Relaxed structures: R-3c LaAlO3(0001) on P63mc GaN(10-10)

2 cells of LaAlO3(0001) on 3 of GaN(10-10), with [2-1-10] along [0001]; the film is strained by +3.0% and −3.1% in the plane and +0.2% along its normal. The learned potential PET-MAD placed the film on the substrate, for up to three pairs of terminations. DFT then relaxed up to 6 Å on each side of the interface, with the rest of the substrate held and the rest of the film rigid, and the same atoms of each slab alone.

The interface (18 Al, 42 Ga, 18 La, 42 N and 54 O atoms), relaxed in r2SCAN+rVV10:
174
Lattice="0 5.1828 0 -9.5471 0 0 0 0 51.84" pbc="T T F"
N -6.364 3.224 6.577
N -3.182 3.224 6.577
N 0.001 3.224 6.577
Ga -6.366 5.015 6.841
Ga -3.183 5.015 6.841
Ga -0.001 5.015 6.841
Ga -7.954 2.605 7.382
Ga -4.772 2.605 7.382
Ga -1.59 2.605 7.382
N -7.957 0.658 7.456
N -4.774 0.658 7.456
N -1.592 0.658 7.456
N -7.955 3.223 9.302
N -4.773 3.223 9.302
N -1.59 3.223 9.302
Ga -7.957 5.163 9.356
Ga -4.774 5.163 9.356
Ga -1.592 5.163 9.356
N -6.367 0.646 10.22
N -3.184 0.646 10.22
N -0.002 0.646 10.22
Ga -9.546 2.606 10.21
Ga -6.364 2.606 10.21
Ga -3.181 2.606 10.21
Ga -6.365 0 12.058
Ga -3.182 0 12.058
Ga 0 0 12.058
N -6.365 3.23 12.058
N -3.182 3.23 12.058
N 0 3.23 12.058
N -7.956 0.639 12.977
N -4.774 0.639 12.977
N -1.591 0.639 12.977
Ga -7.956 2.591 12.977
Ga -4.774 2.591 12.977
Ga -1.591 2.591 12.977
Ga -7.956 0 14.814
Ga -4.774 0 14.814
Ga -1.591 0 14.814
N -7.956 3.23 14.814
N -4.774 3.23 14.814
N -1.591 3.23 14.814
N -6.365 0.639 15.733
N -3.182 0.639 15.733
N 0 0.639 15.733
Ga -6.365 2.591 15.733
Ga -3.182 2.591 15.733
Ga 0 2.591 15.733
Ga -6.365 0 17.57
Ga -3.182 0 17.57
Ga 0 0 17.57
N -6.365 3.23 17.57
N -3.182 3.23 17.57
N 0 3.23 17.57
N -7.956 0.639 18.489
N -4.774 0.639 18.489
N -1.591 0.639 18.489
Ga -7.956 2.591 18.489
Ga -4.774 2.591 18.489
Ga -1.591 2.591 18.489
Ga -8.026 0.012 20.322
N -8.012 3.242 20.337
N -4.766 3.23 20.308
N -1.556 3.227 20.33
Ga -4.747 5.181 20.322
Ga -1.539 5.179 20.333
N -6.4 0.667 21.099
N -3.119 0.615 21.209
Ga -6.389 2.607 21.166
Ga -3.157 2.56 21.181
Ga -0.018 2.598 21.347
N -0.014 0.636 21.39
Ga -6.482 0.035 22.885
N -3.168 3.17 23.003
N -6.38 3.266 22.997
Ga -3.066 5.115 23.049
N -0.055 3.252 23.25
Ga -9.528 0.045 23.354
N -4.767 0.567 23.562
Ga -4.788 2.413 23.706
Ga -7.921 2.628 23.999
N -7.851 0.722 24.089
Ga -1.69 2.533 24.101
N -1.649 0.591 24.359
O -5.098 2.326 25.629
O -2.449 3.409 25.578
O -7.473 3.524 25.647
La -5.276 4.845 25.58
Al -1.864 4.926 26.336
Al -6.628 2.387 26.733
O -3.493 5.135 27.301
O -1.048 1.049 27.383
O -6.143 0.814 27.489
La -3.368 2.416 27.537
La -8.42 4.888 27.567
O -8.183 2.297 27.74
O -1.066 3.766 27.654
O -5.733 3.473 27.836
Al -0.311 2.325 28.571
Al -5.162 4.947 28.745
O -4.473 1.201 29.657
O -1.937 2.242 29.701
O -9.092 1.041 29.772
La -6.795 2.313 29.829
O -9.162 3.642 29.778
O -4.106 3.828 29.799
O -6.715 4.864 29.818
La -1.879 4.935 29.752
Al -3.542 2.355 30.826
Al -8.334 4.914 30.861
O -2.9 0.942 31.916
La -0.386 2.353 31.948
O -7.673 3.534 31.916
La -5.16 4.944 31.948
O -7.41 0.945 31.977
O -5.152 2.449 31.95
O -2.636 3.536 31.977
O -0.379 5.04 31.95
Al -6.748 2.338 33.039
Al -1.974 4.929 33.039
O -1.309 1.14 34.097
O -8.34 2.226 34.128
La -3.57 2.321 34.13
O -6.083 3.732 34.097
O -3.567 4.817 34.128
La -8.344 4.913 34.13
O -5.82 1.142 34.161
O -1.047 3.733 34.161
Al -0.383 2.337 35.221
Al -5.157 4.929 35.221
O -9.264 0.942 36.281
O -4.228 0.945 36.342
La -6.751 2.353 36.312
O -1.97 2.449 36.315
O -9.001 3.536 36.342
O -4.491 3.534 36.281
La -1.977 4.944 36.312
O -6.744 5.04 36.315
Al -3.566 2.338 37.404
Al -8.339 4.929 37.404
O -7.674 1.14 38.462
O -2.638 1.142 38.526
O -5.158 2.226 38.493
La -0.388 2.321 38.495
O -7.411 3.733 38.526
O -2.9 3.732 38.462
O -0.384 4.817 38.493
La -5.161 4.913 38.495
Al -6.771 2.335 39.605
Al -1.99 4.907 39.578
O -6.063 0.953 40.646
La -3.668 2.349 40.615
O -8.376 2.402 40.638
O -1.417 3.432 40.564
La -8.3 4.946 40.65
O -1.046 0.851 40.739
O -3.593 5.044 40.7
O -5.886 3.552 40.757
Al -0.419 2.3 41.703
Al -5.242 4.95 41.905
O -9.423 3.793 42.574
O -2.001 2.196 42.834
La -2.004 4.893 42.766
O -9.015 1.206 42.947
O -4.561 1.165 42.927
La -6.852 2.358 42.932
O -4.257 3.74 42.921
O -6.914 4.895 42.873
Al -3.586 2.358 43.759
Al -8.564 4.739 43.831
O -7.974 3.264 44.733
O -0.52 5.062 44.848
La -0.609 2.27 45.032
O -2.856 2.431 45.289

The strained slab of R-3c LaAlO3(0001) alone (18 Al, 18 La and 54 O atoms), relaxed in r2SCAN+rVV10:
90
Lattice="0 5.1828 0 -9.5471 0 0 0 0 33.6" pbc="T T F"
O -2.729 4.79 6.732
La -4.963 5.006 6.916
O -5.016 2.223 7.167
O -7.105 3.995 7.279
Al -6.52 2.529 8.186
Al -1.974 4.906 8.248
O -6.076 0.879 9.056
O -0.992 0.926 9.069
O -8.176 2.37 9.138
O -1.284 3.536 9.091
La -8.246 4.919 9.08
La -3.541 2.372 9.225
O -3.535 5.078 9.192
O -5.667 3.47 9.446
Al -0.306 2.323 10.108
Al -5.123 4.97 10.302
O -9.202 3.723 11.246
O -4.5 1.242 11.267
O -1.948 2.226 11.307
O -9.029 1.138 11.366
La -6.787 2.327 11.365
O -6.717 4.872 11.37
La -1.887 4.924 11.387
O -4.129 3.846 11.456
Al -3.554 2.365 12.435
Al -8.322 4.937 12.411
O -2.903 0.945 13.494
La -0.39 2.356 13.526
O -5.156 2.452 13.528
O -7.677 3.537 13.494
La -5.163 4.947 13.526
O -0.382 5.043 13.528
O -7.413 0.947 13.555
O -2.64 3.539 13.555
Al -6.752 2.341 14.617
Al -1.978 4.932 14.617
O -5.824 1.145 15.739
O -1.313 1.143 15.675
O -8.344 2.229 15.706
La -3.574 2.324 15.708
O -6.086 3.735 15.675
O -1.05 3.736 15.739
O -3.57 4.82 15.706
La -8.347 4.915 15.708
Al -0.387 2.34 16.799
Al -5.16 4.932 16.799
O -9.268 0.945 17.858
O -4.231 0.947 17.92
La -6.754 2.356 17.89
O -1.973 2.452 17.893
O -9.005 3.539 17.92
O -4.495 3.537 17.858
La -1.981 4.947 17.89
O -6.747 5.043 17.893
Al -3.569 2.341 18.981
Al -8.343 4.932 18.981
O -7.678 1.143 20.04
O -2.904 3.735 20.04
O -2.641 1.145 20.103
O -5.161 2.229 20.071
La -0.391 2.324 20.073
O -7.415 3.736 20.103
O -0.388 4.82 20.071
La -5.165 4.915 20.073
Al -6.774 2.337 21.182
Al -1.993 4.91 21.156
O -1.421 3.434 22.142
O -6.066 0.956 22.224
O -8.379 2.405 22.215
La -3.672 2.352 22.193
La -8.303 4.949 22.227
O -1.049 0.854 22.317
O -5.89 3.555 22.335
O -3.596 5.047 22.278
Al -0.423 2.303 23.281
Al -5.246 4.953 23.483
O -9.426 3.796 24.152
La -2.008 4.896 24.343
O -2.005 2.198 24.412
O -9.018 1.209 24.525
O -4.564 1.167 24.505
La -6.856 2.361 24.51
O -4.261 3.743 24.499
O -6.918 4.898 24.451
Al -3.589 2.361 25.337
Al -8.568 4.742 25.409
O -7.977 3.267 26.311
O -0.523 5.065 26.426
La -0.613 2.273 26.61
O -2.86 2.434 26.867
